Relaxed structures: Pm-3m KMgF3(100) on I4/mmm K2MgH4(001)

1 cell of KMgF3(100) on 1 of K2MgH4(001), with [001] along [010]; the film is strained by +0.9% and +0.9% in the plane and −0.3% along its normal. The learned potential PET-MAD placed the film on the substrate, for up to three pairs of terminations. DFT then relaxed up to 6 Å on each side of the interface, with the rest of the substrate held and the rest of the film rigid, and the same atoms of each slab alone.

The interface (15 F, 12 H, 11 K and 8 Mg atoms), relaxed in r2SCAN+rVV10:
46
Lattice="3.9862 0 0 0 3.9862 0 0 0 50.4" pbc="T T F"
K 1.99 1.988 6.732
H 3.979 3.982 6.696
H 1.991 0.004 8.685
Mg 3.985 0 8.67
H 0.003 1.993 8.689
K 1.987 1.989 10.606
H 3.983 3.985 10.673
K 0 0 13.425
H 1.993 1.993 13.376
H 1.993 0 15.374
H 0 1.993 15.374
Mg 1.993 1.993 15.374
K 0 0 17.323
H 1.993 1.993 17.373
H 3.985 0.024 20.061
K 1.992 2.017 20.126
Mg 3.985 0.026 22.037
H 1.992 0.026 22.059
H 3.985 2.019 22.059
H 3.986 0.029 24.012
K 1.992 2.022 24.05
F 1.993 0.03 25.99
Mg 3.986 0.03 25.969
F 3.986 2.023 25.99
F 0 0.031 27.952
K 1.993 2.025 27.957
Mg 0 0.032 29.923
F 1.993 0.032 29.929
F 0 2.025 29.929
F 0 0.033 31.9
K 1.993 2.026 31.9
Mg 0 0.033 33.87
F 1.993 0.033 33.87
F 0 2.026 33.87
F 0 0.033 35.839
K 1.993 2.026 35.839
Mg 0 0.033 37.808
F 1.993 0.033 37.808
F 0 2.026 37.808
F 3.985 0.033 39.784
K 1.99 2.022 39.77
F 1.991 0.032 41.751
Mg 3.983 0.032 41.768
F 3.985 2.026 41.751
F 3.983 0.033 43.736
K 1.992 2.024 43.65

The strained slab of Pm-3m KMgF3(100) alone (15 F, 5 K and 5 Mg atoms), relaxed in r2SCAN+rVV10:
25
Lattice="3.9862 0 0 0 3.9862 0 0 0 32" pbc="T T F"
F 1.992 0.042 7.093
F 3.984 2.035 7.091
Mg 3.983 0.042 7.202
F 0.001 0.041 9.133
K 1.993 2.033 9.073
Mg 0.003 0.041 11.104
F 1.995 0.04 11.095
F 0.001 2.034 11.096
F 0.003 0.041 13.073
K 1.996 2.034 13.073
Mg 0.003 0.041 15.043
F 1.996 0.041 15.043
F 0.003 2.034 15.043
F 0.003 0.041 17.012
K 1.996 2.034 17.012
Mg 0.003 0.041 18.981
F 1.996 0.041 18.981
F 0.003 2.034 18.981
K 1.993 2.03 20.943
F 0.001 0.041 20.957
Mg 0 0.04 22.941
F 1.994 0.04 22.924
F 0.002 2.034 22.924
K 1.995 2.033 24.824
F 0 0.041 24.909

The interface (15 F, 12 H, 11 K and 8 Mg atoms), relaxed in r2SCAN+rVV10:
46
Lattice="3.9862 0 0 0 3.9862 0 0 0 51.2" pbc="T T F"
H 3.979 3.982 6.741
K 1.99 1.988 6.777
H 1.991 0.004 8.73
Mg 3.985 0 8.715
H 0.003 1.993 8.734
K 1.987 1.989 10.651
H 3.983 3.985 10.718
H 1.993 1.993 13.421
K 0 0 13.47
H 1.993 0 15.419
H 0 1.993 15.419
Mg 1.993 1.993 15.419
K 0 0 17.368
H 1.993 1.993 17.418
H 3.986 0.002 20.113
K 1.993 1.995 20.169
H 1.993 0.002 22.106
Mg 3.986 0.002 22.101
H 3.986 1.995 22.106
K 1.992 1.995 24.048
H 3.986 0.002 24.096
F 1.992 1.993 26.679
K 3.986 0 26.779
Mg 1.992 1.993 28.648
F 1.992 0 28.675
F 3.985 1.993 28.675
K 3.985 0 30.644
F 1.992 1.993 30.635
Mg 1.992 1.993 32.61
F 3.985 1.993 32.61
F 1.992 3.986 32.61
F 1.992 1.993 34.579
K 3.985 3.986 34.579
Mg 1.992 1.993 36.549
F 3.985 1.993 36.549
F 1.992 3.986 36.549
F 1.992 1.993 38.518
K 3.985 3.986 38.518
F 1.989 0 40.496
Mg 1.993 1.995 40.488
F 3.984 1.993 40.498
F 1.99 1.993 42.46
K 3.983 3.985 42.52
Mg 1.989 1.992 44.391
F 3.982 1.993 44.5
F 1.986 3.985 44.503

The strained slab of Pm-3m KMgF3(100) alone (15 F, 5 K and 5 Mg atoms), relaxed in r2SCAN+rVV10:
25
Lattice="3.9862 0 0 0 3.9862 0 0 0 32" pbc="T T F"
F 1.991 1.994 7.09
K 3.985 0 7.178
F 1.991 0.001 9.08
Mg 1.992 1.994 9.054
F 3.984 1.994 9.08
F 1.992 1.994 11.041
K 0 0 11.056
F 1.993 0.001 13.018
F 0 1.994 13.018
Mg 1.993 1.994 13.018
K 0 0.001 14.988
F 1.993 1.994 14.988
F 1.993 0.001 16.957
F 0 1.994 16.957
Mg 1.993 1.994 16.957
K 0 0.001 18.926
F 1.993 1.994 18.926
F 1.99 0.002 20.904
Mg 1.994 1.996 20.896
F 3.985 1.995 20.906
K 3.984 0.001 22.928
F 1.99 1.995 22.869
Mg 1.99 1.994 24.799
F 1.987 0 24.911
F 3.983 1.995 24.908
